Relaxed crystal structures

MgSeO3·2H2O (P21/c), relaxed in r2SCAN:
{"group": "P2_1/c", "cell": {"a": 6.476, "b": 8.741, "c": 9.217, "beta": 125.24}, "sites": [["Mg", "4e", 0.1669, 0.1384, 0.0166], ["H", "4e", 0.0764, 0.1291, 0.6416], ["H", "4e", 0.298, 0.0688, 0.6294], ["H", "4e", 0.3137, -0.017, 0.2998], ["H", "4e", 0.435, 0.147, 0.3742], ["Se", "4e", 0.2336, 0.6538, 0.337], ["O", "4e", 0.0908, 0.6715, 0.7632], ["O", "4e", 0.136, 0.5942, 0.4652], ["O", "4e", 0.1607, 0.1422, 0.5818], ["O", "4e", 0.4116, 0.0645, 0.292], ["O", "4e", 0.4622, 0.2014, 0.0044]]}

Mg(OH)2 (Fd-3m), relaxed in r2SCAN:
{"group": "Fd-3m", "origin": 2, "cell": {"a": 9.003}, "sites": [["Mg", "16d", 0.5, 0.5, 0.5], ["O", "32e", 0.2694, 0.2694, 0.2694], ["H", "32e", 0.2083, 0.2083, 0.2083]]}

MgSeO3·3H2O (P213), relaxed in r2SCAN:
{"group": "P2_13", "cell": {"a": 8.137}, "sites": [["Mg", "4a", 0.9985, 0.9985, 0.9985], ["Se", "4a", 0.6609, 0.6609, 0.6609], ["O", "12b", 0.1939, 0.9091, 0.1442], ["O", "12b", 0.7823, 0.0652, 0.8846], ["H", "12b", 0.7222, -0.002, 0.8051], ["H", "12b", 0.704, 0.135, 0.9418]]}

MgSeO4·3H2O (P213), relaxed in r2SCAN:
{"group": "P2_13", "cell": {"a": 8.328}, "sites": [["Mg", "4a", 0.0105, 0.0105, 0.0105], ["Se", "4a", 0.6371, 0.6371, 0.6371], ["O", "4a", 0.7501, 0.7501, 0.7501], ["O", "12b", 0.0379, 0.999, 0.2581], ["O", "12b", 0.0077, 0.9849, 0.7593], ["H", "12b", 0.9153, 0.9294, 0.7151], ["H", "12b", 0.0966, 0.9595, 0.688]]}

MgSeO4·2H2O (I-43d), relaxed in r2SCAN:
{"group": "I-43d", "cell": {"a": 11.252}, "sites": [["Mg", "12a", 0.375, 0, 0.25], ["Se", "12b", 0.875, 0, 0.25], ["O", "48e", 0.4008, 0.1803, 0.2073], ["O", "24d", 0.5588, 0, 0.25], ["H", "48e", 0.6105, 0.0388, 0.1934]]}

MgSeO4·2H2O (R3), relaxed in r2SCAN:
{"group": "R3", "cell": {"a": 15.799, "c": 9.82}, "sites": [["Mg", "9b", 0.829, 0.0376, 0.4167], ["Mg", "9b", 0.1649, 0.4534, 0.5935], ["Se", "9b", 0.4995, 0.8755, 0.7604], ["Se", "9b", 0.8293, 0.2952, 0.9212], ["O", "9b", 0.8674, 0.9462, 0.5206], ["O", "9b", 0.7687, 0.122, 0.3421], ["O", "9b", 0.9193, 0.1482, 0.5575], ["O", "9b", 0.765, 0.9402, 0.2572], ["O", "9b", 0.1257, 0.5132, 0.4212], ["O", "9b", 0.2582, 0.4395, 0.7305], ["O", "9b", 0.1938, 0.5784, 0.7129], ["O", "9b", 0.094, 0.3089, 0.5151], ["O", "9b", 0.7076, 0.9736, 0.5388], ["O", "9b", 0.9551, 0.0903, 0.3051], ["O", "9b", 0.28, 0.4704, 0.4605], ["O", "9b", 0.0279, 0.3954, 0.6801], ["H", "9b", 0.6849, 0.0133, 0.5835], ["H", "9b", 0.6486, 0.9126, 0.5153], ["H", "9b", 0.0131, 0.1039, 0.3565], ["H", "9b", 0.9744, 0.1055, 0.2102], ["H", "9b", 0.2561, 0.4592, 0.366], ["H", "9b", 0.3493, 0.5194, 0.4564], ["H", "9b", 0.0037, 0.4409, 0.6831], ["H", "9b", 0.986, 0.3408, 0.7387]]}

MgSeO3 (C2/c), relaxed in r2SCAN:
{"group": "C2/c", "cell": {"a": 15.654, "b": 10.003, "c": 14.953, "beta": 110.68}, "sites": [["Mg", "8f", 0.0703, 0.1168, 0.0334], ["Mg", "8f", 0.2255, 0.0944, 0.2427], ["Mg", "8f", 0.2339, 0.3553, 0.4181], ["Mg", "8f", 0.2381, 0.1309, 0.907], ["Se", "8f", 0.0847, 0.1178, 0.3654], ["Se", "8f", 0.0967, 0.3803, 0.1827], ["Se", "8f", 0.1147, 0.1781, 0.6489], ["Se", "8f", 0.127, 0.3647, 0.8972], ["O", "8f", 0.0339, 0.0183, 0.4243], ["O", "8f", 0.0361, 0.2328, 0.548], ["O", "8f", 0.1143, 0.2145, 0.1646], ["O", "8f", 0.1174, 0.3926, 0.3003], ["O", "8f", 0.1466, 0.0064, 0.3259], ["O", "8f", 0.1556, 0.2332, 0.9784], ["O", "8f", 0.1625, 0.0293, 0.62], ["O", "8f", 0.1706, 0.1946, 0.4531], ["O", "8f", 0.194, 0.3128, 0.8352], ["O", "8f", 0.1945, 0.479, 0.9741], ["O", "8f", 0.1961, 0.4418, 0.1771], ["O", "8f", 0.2089, 0.2698, 0.6558]]}

MgSeO3·3H2O (P213), relaxed in PBEsol:
{"group": "P2_13", "cell": {"a": 8.214}, "sites": [["Mg", "4a", 0.1197, 0.1197, 0.1197], ["Se", "4a", 0.4915, 0.4915, 0.4915], ["O", "12b", 0.1121, 0.1175, 0.377], ["O", "12b", 0.0933, 0.1381, 0.8713], ["H", "12b", 0.1105, 0.0502, 0.7916], ["H", "12b", 0.0036, 0.2118, 0.8389]]}

MgSeO3·3H2O (P213), relaxed in r2SCAN:
{"group": "P2_13", "cell": {"a": 8.263}, "sites": [["Mg", "4a", 0.1198, 0.1198, 0.1198], ["Se", "4a", 0.4971, 0.4971, 0.4971], ["O", "12b", 0.1153, 0.1094, 0.3717], ["O", "12b", 0.0948, 0.1354, 0.871], ["H", "12b", 0.12, 0.0517, 0.7928], ["H", "12b", 0.0046, 0.2016, 0.8347]]}
